Relaxed point defects in MgTa2O6 (P42/mnm)

Each is one defect in a periodic cell, named by the atoms that it adds and removes. Nearby atoms may have rearranged, and its site needn't be the most stable one. Unless it was free, the lattice is the bulk crystal's, which may come from another functional.

W in place of one Ta atom (Mg10O60Ta19W, charge -1, atomic moments summing to 1.9 μB), loosely relaxed in r2SCAN:
90
Lattice="0 4.7241 9.1912 9.4482 -4.7241 0 4.7241 9.4482 0" pbc="T T T"
O 6.193 1.459 0.003
O 10.914 1.471 0.007
O 3.261 3.248 0.003
O 7.985 3.258 0
O 12.711 3.265 0.002
Mg 4.73 9.447 0.013
Ta 7.129 -2.404 1.544
Ta 7.088 2.359 1.545
Ta 7.049 7.132 1.533
O 5.693 -0.958 1.613
O 10.402 -0.945 1.602
O 3.783 0.943 1.604
O 8.501 0.957 1.608
Ta 2.343 2.335 1.562
Ta 11.824 2.385 1.558
O 5.677 3.764 1.604
O 10.394 3.78 1.605
O 3.77 5.666 1.601
O 8.487 5.679 1.611
O 13.224 5.671 1.583
O 5.685 8.49 1.569
O 8.049 -1.406 2.985
Ta 4.735 -0.019 3.036
Ta 9.455 -0.007 3.049
O 1.406 1.398 2.981
O 6.139 1.407 2.989
O 10.863 1.413 2.989
O 3.315 3.306 2.985
O 8.037 3.314 2.99
Ta 4.723 4.731 3.037
Ta 9.436 4.743 3.035
O 6.128 6.127 2.981
O 10.858 6.135 2.986
O 3.323 8.041 2.983
O 8.044 8.035 2.986
W 4.727 9.439 3.091
O 3.836 0.891 4.594
O 8.556 0.896 4.594
Mg 2.376 2.358 4.596
Mg 7.089 2.362 4.593
Mg 11.795 2.363 4.603
O 0.906 3.827 4.595
O 5.62 3.826 4.592
O 10.339 3.833 4.595
O 3.821 5.619 4.591
O 8.546 5.63 4.595
Mg 7.093 7.078 4.588
Mg 11.807 7.097 4.597
O 5.653 8.519 4.632
O 10.354 8.542 4.593
O 13.239 5.662 4.655
Ta 9.453 -0.001 6.143
Ta 4.723 4.724 6.131
Ta 9.448 4.733 6.137
Ta 9.459 9.441 6.135
Ta 4.713 9.456 6.078
O 6.138 1.41 6.198
O 10.857 1.408 6.209
O 3.319 3.313 6.203
O 8.041 3.316 6.199
O 6.13 6.128 6.202
O 10.851 6.139 6.209
O 3.311 8.033 6.201
O 8.046 8.037 6.205
O 12.767 8.046 6.213
O 6.141 10.857 6.197
O 8.497 0.955 7.581
Ta 7.092 2.365 7.643
O 0.958 3.768 7.58
O 5.679 3.769 7.577
O 10.403 3.774 7.582
O 3.773 5.674 7.583
O 8.487 5.678 7.575
Ta 7.064 7.11 7.642
O 5.675 8.494 7.591
O 10.409 8.496 7.577
O 3.771 10.397 7.598
O 8.5 10.395 7.578
Ta 7.082 11.795 7.645
Ta 2.374 7.097 7.657
Ta 11.829 7.064 7.659
O 3.269 3.253 9.178
O 7.988 3.261 9.183
Mg 4.735 4.714 9.189
Mg 9.448 4.736 9.186
O 1.463 6.188 9.187
Mg 4.721 9.44 9.175
Mg 9.446 9.45 9.188
O 6.19 10.904 9.178
O 10.913 10.915 9.185

W in place of one Ta atom (Mg10O60Ta19W, charge -3), loosely relaxed in r2SCAN:
90
Lattice="0 4.7241 9.1912 9.4482 -4.7241 0 4.7241 9.4482 0" pbc="T T T"
O 7.983 -1.459 0.005
Mg 4.726 -0.028 0.005
Mg 9.441 0.024 0.014
O 6.184 1.449 0.012
O 10.91 1.474 0.016
O 7.989 3.243 0.007
O 3.267 3.265 0.008
O 12.718 3.275 0.018
Mg 9.448 4.716 0.008
O 10.904 6.194 0.004
Mg 4.727 9.448 0.116
Ta 7.086 2.355 1.54
Ta 7.038 7.148 1.538
Ta 7.146 -2.42 1.567
O 5.681 -0.928 1.614
O 10.39 -0.949 1.62
O 3.751 0.939 1.607
O 8.504 0.963 1.622
Ta 2.317 2.334 1.566
Ta 11.828 2.393 1.583
O 5.668 3.751 1.586
O 10.406 3.776 1.622
O 8.486 5.639 1.604
O 3.77 5.668 1.604
O 13.199 5.69 1.653
O 5.702 8.477 1.651
O 8.012 -1.358 2.988
Ta 4.725 -0.015 3.033
O 1.384 1.404 2.991
O 6.129 1.416 2.996
O 10.854 1.398 3.01
O 3.324 3.303 3
O 8.03 3.303 3
Ta 4.721 4.716 3.025
Ta 9.427 4.744 3.044
O 6.158 6.068 2.968
O 10.797 6.176 2.99
O 3.33 8.038 2.993
O 8.094 7.986 2.984
Ta 9.446 0.006 3.084
W 4.728 9.438 3.312
O 3.822 0.883 4.602
O 8.549 0.905 4.616
Mg 2.367 2.343 4.596
Mg 7.085 2.361 4.604
Mg 11.798 2.374 4.614
O 0.892 3.826 4.619
O 5.618 3.812 4.598
O 10.344 3.834 4.601
O 3.826 5.614 4.59
O 8.543 5.592 4.608
O 13.072 5.816 4.598
Mg 7.155 6.993 4.587
Mg 11.734 7.169 4.615
O 5.818 8.353 4.573
O 10.348 8.574 4.601
Ta 4.708 9.442 5.823
Ta 4.718 4.702 6.128
Ta 9.446 0.007 6.185
O 6.135 1.417 6.209
O 10.849 1.412 6.212
O 3.307 3.314 6.205
O 8.041 3.302 6.213
Ta 9.453 4.737 6.181
O 6.147 6.08 6.214
O 10.805 6.176 6.223
O 3.316 8.021 6.195
O 8.083 7.995 6.214
O 12.738 8.095 6.233
Ta 9.462 9.422 6.169
O 6.129 10.859 6.186
O 8.499 0.964 7.624
O 0.946 3.769 7.607
O 5.664 3.758 7.589
O 10.415 3.776 7.602
O 8.484 5.645 7.591
O 3.776 5.665 7.592
Ta 7.012 7.14 7.637
O 5.692 8.476 7.578
O 10.404 8.522 7.596
O 3.75 10.409 7.571
O 8.483 10.388 7.589
Ta 7.046 11.761 7.632
Ta 7.084 2.362 7.664
Ta 11.874 7.019 7.676
Ta 2.405 7.104 7.662
Mg 4.714 9.439 9.102
O 3.254 3.241 9.178
O 1.448 6.176 9.187
O 6.17 10.898 9.182

W in place of one Ta atom (Mg10O60Ta19W, charge -2, atomic moments summing to 0.9 μB), loosely relaxed in r2SCAN:
90
Lattice="0 4.7241 9.1912 9.4482 -4.7241 0 4.7241 9.4482 0" pbc="T T T"
Mg 9.44 0.028 0.004
O 6.187 1.46 0.003
O 10.921 1.48 0.017
O 3.254 3.264 0.008
O 12.717 3.277 0.007
Mg 9.449 4.727 0.001
Mg 4.726 9.46 0.097
Ta 7.093 2.36 1.535
Ta 7.036 7.152 1.541
Ta 7.144 -2.407 1.555
O 10.392 -0.951 1.615
O 5.682 -0.93 1.609
O 3.754 0.954 1.603
O 8.51 0.973 1.611
Ta 2.325 2.345 1.559
Ta 11.83 2.394 1.559
O 5.662 3.757 1.581
O 10.41 3.78 1.614
O 3.774 5.685 1.601
O 8.486 5.663 1.602
O 13.208 5.699 1.645
O 5.689 8.485 1.642
O 8.016 -1.347 2.983
Ta 4.725 -0.003 3.032
O 1.386 1.395 2.995
O 6.134 1.419 2.987
O 10.861 1.411 2.992
O 3.311 3.316 2.987
O 8.03 3.318 2.988
Ta 4.731 4.721 3.02
Ta 9.436 4.75 3.036
O 6.157 6.079 2.967
O 10.811 6.173 2.981
O 8.081 8.009 2.977
O 3.331 8.058 3.001
Ta 9.449 0.01 3.077
W 4.721 9.448 3.275
O 3.829 0.898 4.595
O 8.558 0.916 4.607
Mg 2.377 2.362 4.594
Mg 7.086 2.368 4.596
Mg 11.795 2.376 4.597
O 0.895 3.836 4.609
O 5.61 3.817 4.59
O 10.34 3.837 4.595
O 3.825 5.621 4.585
O 8.553 5.607 4.6
O 13.101 5.807 4.588
Mg 7.154 7.011 4.585
Mg 11.739 7.17 4.598
O 5.791 8.375 4.579
O 10.34 8.576 4.594
Ta 4.718 9.451 5.842
Ta 4.714 4.723 6.121
Ta 9.443 0.014 6.177
O 6.138 1.417 6.202
O 10.858 1.417 6.214
O 3.305 3.322 6.209
O 8.039 3.314 6.205
Ta 9.446 4.743 6.165
O 6.148 6.089 6.206
O 10.821 6.17 6.213
O 3.317 8.045 6.177
O 8.072 8.016 6.207
O 12.741 8.095 6.219
Ta 9.46 9.431 6.16
O 6.126 10.856 6.171
O 8.503 0.972 7.61
O 0.944 3.77 7.594
O 5.663 3.765 7.58
O 10.415 3.783 7.593
O 3.779 5.686 7.582
O 8.488 5.668 7.581
Ta 2.394 7.114 7.643
Ta 7.017 7.146 7.633
O 5.677 8.488 7.559
O 10.406 8.515 7.586
O 3.763 10.41 7.56
O 8.484 10.4 7.581
Ta 7.054 11.776 7.635
Ta 7.079 2.375 7.654
Ta 11.874 7.03 7.652
Mg 4.717 9.444 9.104
O 3.249 3.254 9.169
O 7.983 3.274 9.186
Mg 4.728 4.707 9.19
O 1.462 6.192 9.177
O 7.984 7.983 9.19
O 6.176 10.907 9.177
O 10.908 10.924 9.189

W in place of one Ta atom (Mg10O60Ta19W, atomic moments summing to 1 μB), loosely relaxed in r2SCAN:
90
Lattice="0 4.7241 9.1912 9.4482 -4.7241 0 4.7241 9.4482 0" pbc="T T T"
O 6.19 1.462 -0.001
O 10.914 1.467 0.007
O 3.26 3.257 0.008
Mg 4.728 9.446 0.007
Ta 7.122 -2.391 1.534
Ta 2.375 2.363 1.52
Ta 7.087 2.361 1.542
Ta 11.804 2.36 1.516
Ta 7.065 7.109 1.538
O 5.685 -0.957 1.605
O 10.405 -0.965 1.61
O 3.757 0.946 1.614
O 8.505 0.958 1.604
O 5.67 3.766 1.602
O 10.418 3.776 1.612
O 3.77 5.689 1.613
O 8.492 5.681 1.607
O 13.225 5.675 1.58
O 5.679 8.496 1.584
O 8.047 -1.401 2.977
Ta 4.74 -0.026 3.038
Ta 9.453 0.002 3.05
O 1.36 1.36 2.981
O 6.134 1.406 2.981
O 10.872 1.418 2.983
O 3.303 3.304 2.984
O 8.041 3.319 2.982
Ta 4.727 4.723 3.049
Ta 9.441 4.741 3.043
O 6.129 6.123 2.978
O 10.859 6.134 2.977
O 8.04 8.036 2.986
O 3.365 8.089 2.981
W 4.73 9.444 3.073
O 3.828 0.892 4.592
O 8.558 0.9 4.59
Mg 2.368 2.359 4.593
Mg 7.087 2.361 4.589
Mg 11.813 2.373 4.588
O 0.901 3.823 4.59
O 5.617 3.824 4.591
O 10.347 3.833 4.59
O 3.826 5.626 4.589
O 8.55 5.628 4.593
O 13.261 5.637 4.61
Mg 7.086 7.083 4.589
Mg 11.809 7.086 4.58
O 5.633 8.532 4.612
O 10.35 8.543 4.591
Ta 9.451 -0.001 6.136
Ta 4.724 4.729 6.135
Ta 9.444 4.724 6.134
Ta 4.724 9.456 6.122
Ta 9.441 9.453 6.127
O 6.134 1.405 6.195
O 10.861 1.411 6.195
O 3.315 3.319 6.201
O 8.042 3.316 6.197
O 6.133 6.13 6.201
O 10.859 6.132 6.2
O 3.316 8.042 6.197
O 8.041 8.041 6.203
O 12.766 8.04 6.193
O 6.135 10.855 6.192
O 8.496 0.953 7.571
Ta 7.083 2.361 7.64
O 0.955 3.768 7.572
O 5.677 3.769 7.574
O 10.407 3.774 7.582
O 3.772 5.681 7.583
O 8.495 5.68 7.575
Ta 2.358 7.084 7.631
Ta 7.078 7.096 7.646
Ta 11.815 7.091 7.627
O 5.676 8.494 7.586
O 10.406 8.492 7.577
O 3.769 10.4 7.586
O 8.495 10.4 7.579
Ta 7.09 11.809 7.645
O 3.262 3.259 9.181
O 7.988 3.259 9.178
Mg 4.732 4.717 9.188
Mg 9.443 4.723 9.186
O 1.466 6.19 9.179
O 7.986 7.984 9.189
O 12.71 7.982 9.181
Mg 4.728 9.453 9.182
Mg 9.448 9.451 9.187
O 6.188 10.914 9.182
O 10.914 10.913 9.182

W in place of one Ta atom (Mg20O120Ta39W, charge +1), loosely relaxed in r2SCAN:
180
Lattice="4.7241 9.4482 -9.1912 4.7241 9.4482 9.1912 9.4482 -4.7241 -9.1912" pbc="T T T"
O 13.233 5.661 -16.702
O 12.802 3.352 -15.399
O 13.288 5.607 -13.858
Mg 11.813 2.363 -13.787
Mg 11.801 7.094 -13.794
O 15.068 8.547 -13.789
O 10.858 1.407 -12.18
O 12.769 3.318 -12.197
Ta 9.445 4.726 -12.246
O 10.86 6.134 -12.187
O 12.763 8.035 -12.186
Ta 14.172 9.448 -12.247
O 10.401 -0.954 -10.8
O 10.409 3.772 -10.808
O 8.496 5.683 -10.798
O 13.219 5.675 -10.821
O 10.397 8.497 -10.798
O 15.122 8.491 -10.803
O 13.216 10.399 -10.803
Ta 11.811 2.36 -10.738
Ta 7.082 7.089 -10.736
Ta 11.796 7.097 -10.739
Ta 16.546 11.815 -10.747
Mg 9.448 -0.003 -9.191
O 10.917 1.463 -9.2
O 7.986 3.258 -9.193
O 12.714 3.258 -9.196
Mg 9.458 4.714 -9.199
O 6.18 6.202 -9.182
O 10.916 6.185 -9.198
O 7.97 7.993 -9.182
O 12.71 7.98 -9.198
Mg 14.168 9.447 -9.194
Mg 9.441 9.452 -9.187
O 10.91 10.914 -9.193
O 15.64 10.916 -9.187
O 17.439 12.712 -9.19
Ta 7.086 2.362 -7.652
Ta 11.82 2.358 -7.653
Ta 11.811 7.087 -7.652
Ta 11.81 11.81 -7.651
Ta 16.524 11.797 -7.662
O 10.398 -0.965 -7.576
O 8.493 0.953 -7.584
O 5.679 3.771 -7.584
O 10.408 3.765 -7.587
O 8.506 5.667 -7.59
O 13.218 5.677 -7.584
Ta 7.13 7.042 -7.641
O 10.402 8.493 -7.587
O 15.126 8.502 -7.586
O 8.48 10.399 -7.572
O 13.221 10.406 -7.583
O 15.14 13.222 -7.573
O 5.662 8.51 -7.51
O 8.034 -1.405 -6.206
O 6.128 1.407 -6.208
O 10.858 1.405 -6.212
O 8.045 3.317 -6.207
O 12.767 3.312 -6.207
O 6.138 6.128 -6.206
O 10.857 6.127 -6.21
O 8.044 8.033 -6.206
O 12.767 8.043 -6.208
W 4.726 9.448 -6.154
O 6.094 10.819 -6.209
O 10.856 10.853 -6.207
O 15.589 10.865 -6.2
O 8.031 12.755 -6.199
O 12.764 12.767 -6.207
O 15.577 15.586 -6.206
Ta 9.448 0.004 -6.137
Ta 4.724 4.719 -6.137
Ta 9.471 4.7 -6.127
Ta 9.453 9.447 -6.137
Ta 14.17 9.452 -6.137
Ta 14.167 14.173 -6.137
O 5.607 8.564 -4.668
O 5.611 -0.891 -4.598
O 3.816 0.908 -4.595
O 8.551 0.9 -4.597
Mg 11.816 2.35 -4.601
Mg 7.086 2.362 -4.598
O 5.621 3.824 -4.597
O 10.356 3.816 -4.595
O 3.828 5.625 -4.598
O 8.561 5.614 -4.598
O 13.273 5.622 -4.598
Mg 7.096 7.076 -4.602
Mg 11.811 7.086 -4.597
O 10.346 8.547 -4.597
O 15.068 8.553 -4.597
O 8.548 10.343 -4.597
O 13.274 10.349 -4.596
Mg 7.086 11.811 -4.594
Mg 11.81 11.81 -4.597
O 10.347 13.271 -4.596
O 15.072 13.278 -4.597
O 13.274 15.074 -4.597
Ta 4.72 0.006 -3.052
Ta 4.724 4.724 -3.056
Ta 9.453 4.718 -3.051
Ta 9.451 9.446 -3.055
Ta 14.17 9.451 -3.054
Ta 9.451 14.17 -3.054
O 3.312 -1.403 -2.984
O 6.129 1.407 -2.988
O 10.859 1.406 -2.983
O 3.313 3.318 -2.983
O 8.043 3.316 -2.987
O 12.766 3.314 -2.994
O 6.133 6.136 -2.996
O 10.859 6.127 -2.984
O 8.036 8.038 -2.995
O 12.766 8.038 -2.984
Ta 4.724 9.449 -3.035
O 6.126 10.854 -3.007
O 10.855 10.855 -2.988
O 8.039 12.765 -2.988
O 12.765 12.766 -2.987
O 10.855 15.583 -2.984
O 3.766 0.956 -1.607
Ta 2.349 2.356 -1.557
O 5.681 3.773 -1.612
O 10.406 3.768 -1.608
O 3.774 5.681 -1.612
O 8.499 5.675 -1.607
O 13.221 5.673 -1.608
O 5.678 8.497 -1.631
O 10.4 8.489 -1.607
O 8.487 10.399 -1.616
O 13.218 10.401 -1.609
O 10.403 13.219 -1.609
O 8.495 15.126 -1.608
Ta 7.086 2.362 -1.545
Ta 7.099 7.075 -1.548
Ta 11.814 7.083 -1.545
Ta 7.085 11.811 -1.546
Ta 11.81 11.81 -1.545
O 1.457 1.46 0.001
O 3.257 3.256 0.004
O 7.986 3.258 -0.002
Mg 4.729 4.725 -0.003
Mg 9.455 4.72 0.004
Mg 14.17 4.726 -0.003
O 6.186 6.193 -0.007
O 10.926 6.179 0.009
O 7.98 7.987 -0.007
O 12.717 7.969 0.009
Mg 4.724 9.448 0
Mg 9.439 9.457 -0.007
O 6.183 10.913 -0.004
O 10.911 10.914 -0.002
O 7.98 12.708 -0.009
Mg 9.449 14.175 0.001
Ta 2.375 2.377 1.527
Ta 7.085 7.087 1.54
Ta 7.076 11.814 1.539
O 5.675 3.767 1.607
O 3.77 5.67 1.606
O 8.494 5.68 1.605
Ta 11.767 7.128 1.55
O 5.678 8.495 1.607
O 10.391 8.505 1.601
O 8.488 10.407 1.604
O 8.498 15.137 1.616
O 6.13 6.129 2.982
O 8.039 8.045 2.982
O 6.13 10.859 2.984
O 8.038 12.767 2.98
Ta 4.726 4.721 3.054
Ta 4.724 9.448 3.052
Ta 9.426 9.471 3.064
O 3.828 5.619 4.594
Mg 7.085 7.086 4.594
O 5.623 8.55 4.594
Mg 7.08 11.822 4.59
Ta 4.724 9.448 6.13
O 6.13 10.858 6.196
O 5.675 8.499 7.583

W in place of one Ta atom (Mg10O60Ta19W, charge +1), loosely relaxed in HSE06:
90
Lattice="0 4.7241 9.1912 9.4482 -4.7241 0 4.7241 9.4482 0" pbc="T T T"
O 3.232 -1.464 0.007
O 7.989 -1.488 0.009
Mg 9.451 -0.01 0.002
O 10.932 1.469 0
O 3.252 3.253 0.004
Mg 4.731 4.728 0.007
O 6.187 6.207 0.011
O 10.938 6.184 0.01
Ta 11.807 2.343 1.526
Ta 2.372 2.382 1.526
Ta 7.089 2.362 1.541
Ta 7.047 -2.319 1.551
O 5.67 -0.952 1.608
O 10.404 -0.963 1.627
O 3.748 0.956 1.624
O 8.499 0.958 1.613
O 5.679 3.763 1.617
O 10.423 3.766 1.619
O 3.772 5.685 1.628
O 8.505 5.674 1.609
Ta 7.129 7.039 1.556
O 13.236 5.662 1.693
O 5.667 8.508 1.697
O 8.04 -1.401 2.976
O 1.362 1.367 2.968
O 6.128 1.398 2.969
O 10.864 1.413 2.977
O 3.307 3.309 2.982
O 8.05 3.32 2.972
O 6.136 6.118 2.975
O 10.852 6.128 2.971
O 8.048 8.039 2.974
O 3.361 8.08 2.97
W 4.728 9.448 3.039
Ta 4.711 0.019 3.066
Ta 9.445 0.009 3.055
Ta 4.728 4.712 3.059
Ta 9.468 4.7 3.066
O 13.297 5.593 4.523
O 5.601 8.575 4.521
O 3.821 0.897 4.595
O 8.557 0.893 4.596
Mg 2.354 2.372 4.599
Mg 7.088 2.36 4.594
O 0.889 3.835 4.591
O 5.616 3.825 4.598
O 10.351 3.824 4.596
O 3.844 5.613 4.596
O 8.57 5.608 4.594
Mg 2.38 7.081 4.591
Mg 7.096 7.076 4.59
Mg 11.801 7.09 4.583
O 10.329 8.566 4.596
Ta 9.45 0.001 6.135
Ta 4.732 4.718 6.142
Ta 9.452 4.72 6.141
Ta 9.44 9.456 6.141
O 6.126 1.404 6.217
O 10.86 1.401 6.209
O 3.317 3.322 6.223
O 8.048 3.32 6.219
O 6.13 6.133 6.207
O 10.867 6.123 6.209
O 3.328 8.044 6.199
O 8.035 8.049 6.208
O 12.772 8.032 6.2
Ta 4.726 9.449 6.162
O 6.123 10.853 6.198
O 8.491 0.949 7.571
Ta 7.088 2.359 7.645
O 0.949 3.765 7.574
O 5.683 3.765 7.582
O 10.415 3.767 7.571
O 3.772 5.685 7.573
O 8.499 5.681 7.574
Ta 2.359 7.075 7.631
Ta 7.099 7.072 7.641
Ta 11.808 7.106 7.628
O 5.678 8.496 7.552
O 10.406 8.489 7.571
O 3.775 10.4 7.554
O 8.486 10.406 7.578
Ta 7.082 11.816 7.646
Mg 9.445 0.005 9.189
Mg 4.712 4.733 9.189
O 1.468 6.196 9.187
O 6.196 6.199 9.186
O 7.973 7.979 9.185
O 12.713 7.973 9.186
Mg 9.458 9.442 9.19

W in place of one Ta atom (Mg10O60Ta19W, atomic moments summing to 1 μB), loosely relaxed in HSE06:
90
Lattice="0 4.7241 9.1912 9.4482 -4.7241 0 4.7241 9.4482 0" pbc="T T T"
O 6.2 1.468 0
O 10.919 1.472 0.006
O 3.254 3.253 0.007
Mg 4.727 9.446 0.004
Ta 7.124 -2.393 1.533
Ta 2.376 2.366 1.519
Ta 7.089 2.361 1.544
Ta 11.798 2.358 1.514
Ta 7.063 7.11 1.537
O 5.685 -0.961 1.615
O 10.407 -0.968 1.62
O 3.751 0.949 1.624
O 8.503 0.958 1.613
O 5.675 3.763 1.614
O 10.419 3.774 1.619
O 3.766 5.693 1.625
O 8.491 5.685 1.615
O 13.226 5.674 1.583
O 5.678 8.494 1.589
O 8.051 -1.404 2.969
Ta 4.741 -0.027 3.037
Ta 9.451 0.001 3.049
O 1.354 1.357 2.969
O 6.132 1.402 2.971
O 10.866 1.418 2.973
O 3.304 3.307 2.975
O 8.045 3.32 2.972
Ta 4.727 4.721 3.049
Ta 9.44 4.743 3.041
O 6.127 6.122 2.97
O 10.86 6.13 2.967
O 8.04 8.038 2.976
O 3.366 8.093 2.969
W 4.728 9.444 3.075
O 3.834 0.882 4.591
O 8.563 0.891 4.59
Mg 2.367 2.357 4.595
Mg 7.088 2.361 4.589
Mg 11.813 2.375 4.589
O 0.895 3.832 4.589
O 5.612 3.832 4.592
O 10.338 3.84 4.589
O 3.836 5.62 4.589
O 8.556 5.622 4.591
O 13.275 5.621 4.611
Mg 7.083 7.087 4.59
Mg 11.812 7.081 4.58
O 5.622 8.547 4.61
O 10.344 8.552 4.59
Ta 9.451 -0.002 6.136
Ta 4.724 4.729 6.136
Ta 9.444 4.725 6.133
Ta 4.727 9.457 6.13
Ta 9.443 9.453 6.128
O 6.13 1.406 6.204
O 10.861 1.406 6.205
O 3.319 3.322 6.21
O 8.042 3.321 6.206
O 6.128 6.13 6.212
O 10.858 6.128 6.21
O 3.322 8.042 6.21
O 8.042 8.045 6.214
O 12.771 8.039 6.204
O 6.134 10.854 6.205
O 8.493 0.956 7.559
Ta 7.082 2.361 7.64
O 0.957 3.766 7.563
O 5.679 3.766 7.566
O 10.408 3.77 7.569
O 3.771 5.683 7.576
O 8.492 5.682 7.565
Ta 2.358 7.083 7.63
Ta 7.081 7.095 7.646
Ta 11.813 7.092 7.626
O 5.679 8.491 7.58
O 10.41 8.491 7.568
O 3.766 10.403 7.58
O 8.495 10.405 7.569
Ta 7.091 11.81 7.645
O 3.253 3.255 9.182
O 7.979 3.254 9.177
Mg 4.732 4.718 9.19
Mg 9.442 4.721 9.185
O 1.472 6.199 9.18
O 7.978 7.978 9.189
O 12.703 7.973 9.181
Mg 4.729 9.455 9.186
Mg 9.448 9.452 9.186
O 6.196 10.919 9.182
O 10.923 10.918 9.181

W in place of one Ta atom (Mg10O60Ta19W, charge -1, atomic moments summing to 1.9 μB), loosely relaxed in HSE06:
90
Lattice="0 4.7241 9.1912 9.4482 -4.7241 0 4.7241 9.4482 0" pbc="T T T"
O 1.47 1.474 0.001
O 6.203 1.463 0.004
O 10.914 1.473 0.003
O 7.979 3.252 0.001
O 12.699 3.258 0.007
Mg 4.731 9.444 0.007
Ta 7.133 -2.409 1.542
Ta 7.09 2.357 1.545
Ta 7.042 7.139 1.528
O 5.693 8.478 1.541
O 5.691 -0.965 1.624
O 10.406 -0.949 1.609
O 3.782 0.95 1.611
O 8.497 0.954 1.619
Ta 2.348 2.342 1.562
Ta 11.817 2.385 1.561
O 5.684 3.763 1.619
O 10.394 3.775 1.611
O 3.764 5.67 1.613
O 8.492 5.682 1.622
O 13.231 5.67 1.573
O 8.055 -1.413 2.975
Ta 4.735 -0.021 3.033
Ta 9.455 -0.009 3.049
O 1.415 1.406 2.969
O 6.138 1.403 2.978
O 10.853 1.407 2.98
O 3.321 3.314 2.976
O 8.044 3.313 2.98
Ta 4.725 4.733 3.039
Ta 9.43 4.747 3.033
O 6.124 6.13 2.97
O 10.865 6.125 2.975
O 3.311 8.036 2.973
O 8.039 8.042 2.976
W 4.729 9.438 3.083
O 3.842 0.882 4.591
O 8.559 0.885 4.594
Mg 2.377 2.358 4.596
Mg 7.089 2.361 4.593
Mg 11.792 2.366 4.604
O 0.899 3.833 4.594
O 5.616 3.835 4.594
O 10.327 3.84 4.595
O 3.831 5.616 4.591
O 8.55 5.626 4.593
Mg 7.085 7.086 4.588
Mg 11.81 7.092 4.6
O 5.629 8.541 4.629
O 10.35 8.55 4.592
O 13.243 5.652 4.688
Ta 9.452 -0.002 6.144
Ta 4.722 4.724 6.132
Ta 9.445 4.733 6.135
Ta 9.46 9.44 6.131
Ta 4.704 9.468 6.093
O 6.134 1.408 6.207
O 10.856 1.402 6.219
O 3.325 3.316 6.209
O 8.039 3.322 6.209
O 6.125 6.129 6.212
O 10.847 6.136 6.221
O 3.321 8.034 6.218
O 8.045 8.043 6.214
O 12.768 8.049 6.229
O 6.143 10.85 6.211
O 8.494 0.961 7.57
Ta 7.09 2.366 7.644
O 0.962 3.762 7.568
O 5.681 3.766 7.569
O 10.405 3.769 7.568
O 3.77 5.673 7.575
O 8.482 5.68 7.566
Ta 7.063 7.111 7.645
O 5.68 8.49 7.59
O 10.41 8.495 7.569
O 3.768 10.403 7.6
O 8.504 10.401 7.566
Ta 7.089 11.795 7.646
Ta 2.375 7.096 7.66
Ta 11.821 7.065 7.665
O 3.269 3.244 9.175
O 7.979 3.256 9.184
Mg 4.737 4.713 9.19
Mg 9.447 4.733 9.184
O 3.26 7.97 9.188
Mg 4.724 9.439 9.181
Mg 9.445 9.452 9.188
O 6.207 10.901 9.174
O 10.923 10.919 9.185

W in place of one Ta atom (Mg10O60Ta19W, charge -2, atomic moments summing to 0.9 μB), relaxed in HSE06:
90
Lattice="0 4.7241 9.1912 9.4482 -4.7241 0 4.7241 9.4482 0" pbc="T T T"
Mg 4.728 -0.017 0
Mg 9.439 0.028 0.002
O 6.194 1.465 0.004
O 10.927 1.485 0.02
O 3.247 3.257 0.009
O 7.974 3.254 -0.001
O 12.712 3.265 0.015
Mg 9.449 4.727 -0.001
Mg 4.727 9.46 0.091
Ta 7.095 2.358 1.535
Ta 7.039 7.154 1.537
Ta 7.146 -2.409 1.551
O 10.391 -0.955 1.624
O 5.682 -0.932 1.618
O 3.748 0.954 1.616
O 8.506 0.973 1.619
Ta 2.319 2.341 1.565
Ta 11.83 2.398 1.565
O 5.668 3.755 1.594
O 10.41 3.779 1.623
O 3.772 5.69 1.615
O 8.488 5.664 1.61
O 13.207 5.705 1.637
O 5.698 8.48 1.633
O 8.023 -1.353 2.973
Ta 4.729 -0.006 3.03
O 1.394 1.407 3
O 6.134 1.414 2.977
O 10.853 1.409 2.98
O 3.313 3.32 2.969
O 8.033 3.32 2.977
Ta 4.733 4.722 3.019
Ta 9.433 4.753 3.035
O 6.153 6.082 2.956
O 10.816 6.166 2.969
O 8.082 8.011 2.966
O 3.319 8.054 3.006
Ta 9.446 0.008 3.076
W 4.723 9.447 3.254
O 3.839 0.887 4.594
O 8.563 0.909 4.607
Mg 2.386 2.366 4.595
Mg 7.085 2.368 4.595
Mg 11.783 2.37 4.6
O 0.891 3.848 4.608
O 5.605 3.825 4.59
O 10.325 3.844 4.596
O 3.832 5.613 4.585
O 8.553 5.61 4.598
O 13.114 5.793 4.594
Mg 7.147 7.019 4.586
Mg 11.746 7.161 4.6
O 5.777 8.387 4.586
O 10.342 8.576 4.594
Ta 4.719 9.452 5.848
Ta 4.714 4.722 6.122
Ta 9.442 0.013 6.178
O 6.135 1.417 6.212
O 10.859 1.413 6.232
O 3.309 3.323 6.221
O 8.037 3.32 6.213
Ta 9.441 4.748 6.164
O 6.14 6.089 6.218
O 10.819 6.167 6.226
O 3.321 8.048 6.18
O 8.071 8.021 6.22
O 12.746 8.094 6.234
Ta 9.465 9.428 6.16
O 6.125 10.854 6.172
O 8.499 0.976 7.597
O 0.945 3.764 7.581
O 5.663 3.761 7.572
O 10.419 3.782 7.577
O 3.778 5.69 7.573
O 8.483 5.669 7.57
Ta 2.4 7.121 7.645
Ta 7.014 7.148 7.635
O 5.68 8.483 7.554
O 10.41 8.515 7.576
O 3.758 10.416 7.556
O 8.482 10.402 7.568
Ta 7.053 11.772 7.634
Ta 7.077 2.378 7.653
Ta 11.872 7.025 7.658
Mg 4.717 9.443 9.105
O 3.242 3.246 9.166
O 7.975 3.27 9.184
O 1.471 6.203 9.181
O 6.184 10.91 9.174
O 10.918 10.929 9.188
